Relaxed structures: La(111) on Ta2C(01−12) (anti-CdI2 structure)

The metal film is strained to fit the substrate, and the learned potential PET-MAD placed it. DFT then relaxed the substrate's upper half and the film's two nearest planes, with the rest of the film rigid.

The strained film alone (48 La atoms), relaxed in r2SCAN+rVV10:
48
Lattice="-9.3085 0 0 -3.1028 -14.5896 0 0 0 30.1805" pbc="T T F"
La -4.443 -13.513 15.614
La -10.304 -12.356 15.618
La -5.479 -3.809 15.618
La -2.063 -2.633 15.643
La -7.006 -11.139 15.662
La -3.607 -9.878 15.654
La -9.607 -8.659 15.687
La -6.206 -7.476 15.652
La -2.841 -6.225 15.654
La -8.802 -5.034 15.666
La -8.017 -1.356 15.7
La -4.645 -0.145 15.652
La -3.114 -11.984 18.534
La -4.946 -5.856 18.545
La -9.856 -14.376 18.626
La -6.523 -13.133 18.59
La -9.117 -10.715 18.567
La -5.716 -9.543 18.572
La -2.385 -8.29 18.597
La -8.312 -7.064 18.596
La -1.589 -4.674 18.605
La -7.563 -3.414 18.592
La -4.184 -2.226 18.565
La -0.844 -0.983 18.564
La -11.904 -13.952 21.649
La -8.543 -12.736 21.649
La -5.181 -11.521 21.649
La -11.129 -10.305 21.649
La -7.767 -9.089 21.649
La -4.406 -7.873 21.649
La -10.353 -6.657 21.649
La -6.991 -5.441 21.649
La -3.63 -4.226 21.649
La -9.577 -3.01 21.649
La -6.216 -1.794 21.649
La -2.854 -0.578 21.649
La -4.578 -13.547 24.668
La -10.525 -12.331 24.668
La -7.164 -11.115 24.668
La -3.802 -9.899 24.668
La -9.749 -8.684 24.668
La -6.388 -7.468 24.668
La -3.027 -6.252 24.668
La -8.974 -5.036 24.668
La -5.612 -3.82 24.668
La -2.251 -2.605 24.668
La -8.198 -1.389 24.668
La -4.837 -0.173 24.668

The substrate's slab alone (30 C and 60 Ta atoms), relaxed in r2SCAN+rVV10:
90
Lattice="-9.3085 0 0 -3.1028 -14.5896 0 0 0 30.1805" pbc="T T F"
Ta -10.859 -9.167 5.5
Ta -7.756 -9.167 5.5
Ta -4.653 -9.167 5.5
Ta -7.756 -1.873 5.5
Ta -4.653 -1.873 5.5
Ta -1.55 -1.873 5.5
C -9.307 -10.661 5.597
C -6.204 -10.661 5.597
C -3.102 -10.661 5.597
C -9.307 -3.366 5.597
C -6.204 -3.366 5.597
C -3.102 -3.366 5.597
Ta -10.859 -12.096 6.101
Ta -7.756 -12.096 6.101
Ta -4.653 -12.096 6.101
Ta -7.756 -4.801 6.101
Ta -4.653 -4.801 6.101
Ta -1.55 -4.801 6.101
Ta -9.308 -14.427 7.157
Ta -6.205 -14.427 7.157
Ta -3.102 -14.427 7.157
Ta -9.308 -7.133 7.157
Ta -6.205 -7.133 7.157
Ta -3.102 -7.133 7.157
C -10.859 -8.644 7.527
C -7.756 -8.644 7.527
C -4.653 -8.644 7.527
C -7.756 -1.349 7.527
C -4.653 -1.349 7.527
C -1.551 -1.349 7.527
Ta -9.308 -10.141 7.847
Ta -6.205 -10.141 7.847
Ta -3.102 -10.141 7.847
Ta -9.308 -2.846 7.847
Ta -6.205 -2.846 7.847
Ta -3.102 -2.846 7.847
Ta -10.86 -12.459 8.99
Ta -7.757 -12.459 8.99
Ta -4.654 -12.459 8.99
Ta -7.757 -5.164 8.99
Ta -4.654 -5.164 8.99
Ta -1.551 -5.164 8.99
C -9.309 -13.966 9.308
C -6.206 -13.966 9.308
C -3.103 -13.966 9.308
C -9.309 -6.671 9.308
C -6.206 -6.671 9.308
C -3.103 -6.671 9.308
Ta -10.86 -8.172 9.619
Ta -7.757 -8.172 9.619
Ta -4.654 -8.172 9.619
Ta -7.757 -0.877 9.619
Ta -4.654 -0.877 9.619
Ta -1.552 -0.877 9.619
Ta -9.311 -10.491 10.765
Ta -6.208 -10.491 10.765
Ta -3.106 -10.491 10.765
Ta -9.311 -3.196 10.765
Ta -6.208 -3.196 10.765
Ta -3.106 -3.196 10.765
C -10.862 -11.987 11.085
C -7.759 -11.987 11.085
C -4.656 -11.987 11.085
C -7.759 -4.692 11.085
C -4.656 -4.692 11.085
C -1.553 -4.692 11.085
Ta -9.31 -13.5 11.456
Ta -6.207 -13.5 11.456
Ta -3.104 -13.5 11.456
Ta -9.31 -6.205 11.456
Ta -6.207 -6.205 11.456
Ta -3.104 -6.205 11.456
Ta -10.863 -8.538 12.511
Ta -7.76 -8.538 12.511
Ta -4.657 -8.538 12.511
Ta -7.76 -1.243 12.511
Ta -4.657 -1.243 12.511
Ta -1.554 -1.243 12.511
C -9.311 -9.972 13.013
C -6.208 -9.972 13.013
C -3.105 -9.972 13.013
C -9.311 -2.677 13.013
C -6.208 -2.677 13.013
C -3.105 -2.677 13.013
Ta -10.862 -11.464 13.11
Ta -7.759 -11.464 13.11
Ta -4.656 -11.464 13.11
Ta -7.759 -4.169 13.11
Ta -4.656 -4.169 13.11
Ta -1.553 -4.169 13.11

The strained film alone (48 La atoms), relaxed in r2SCAN+rVV10:
48
Lattice="-9.3085 0 0 -3.1028 -14.5896 0 0 0 30.1805" pbc="T T F"
La -4.215 -13.719 15.368
La -10.163 -12.503 15.368
La -6.801 -11.287 15.368
La -3.439 -10.072 15.368
La -9.386 -8.856 15.368
La -6.025 -7.64 15.368
La -2.664 -6.424 15.368
La -8.611 -5.208 15.368
La -5.25 -3.992 15.368
La -1.888 -2.777 15.368
La -7.835 -1.561 15.368
La -4.474 -0.345 15.368
La -9.676 -14.549 18.275
La -6.315 -13.333 18.274
La -2.953 -12.117 18.275
La -8.901 -10.901 18.275
La -5.539 -9.685 18.275
La -2.178 -8.47 18.275
La -8.125 -7.254 18.275
La -4.763 -6.038 18.274
La -1.402 -4.822 18.275
La -7.349 -3.607 18.275
La -3.988 -2.391 18.275
La -0.626 -1.175 18.275
La -11.832 -14.108 21.348
La -8.47 -12.893 21.348
La -5.109 -11.677 21.348
La -11.056 -10.461 21.348
La -7.695 -9.245 21.348
La -4.333 -8.029 21.348
La -10.28 -6.814 21.348
La -6.919 -5.598 21.348
La -3.557 -4.382 21.348
La -9.504 -3.166 21.348
La -6.143 -1.95 21.348
La -2.782 -0.735 21.348
La -4.505 -13.703 24.368
La -10.453 -12.487 24.368
La -7.091 -11.271 24.368
La -3.73 -10.056 24.368
La -9.677 -8.84 24.368
La -6.315 -7.624 24.368
La -2.954 -6.408 24.368
La -8.901 -5.192 24.368
La -5.54 -3.977 24.368
La -2.178 -2.761 24.368
La -8.125 -1.545 24.368
La -4.764 -0.329 24.368
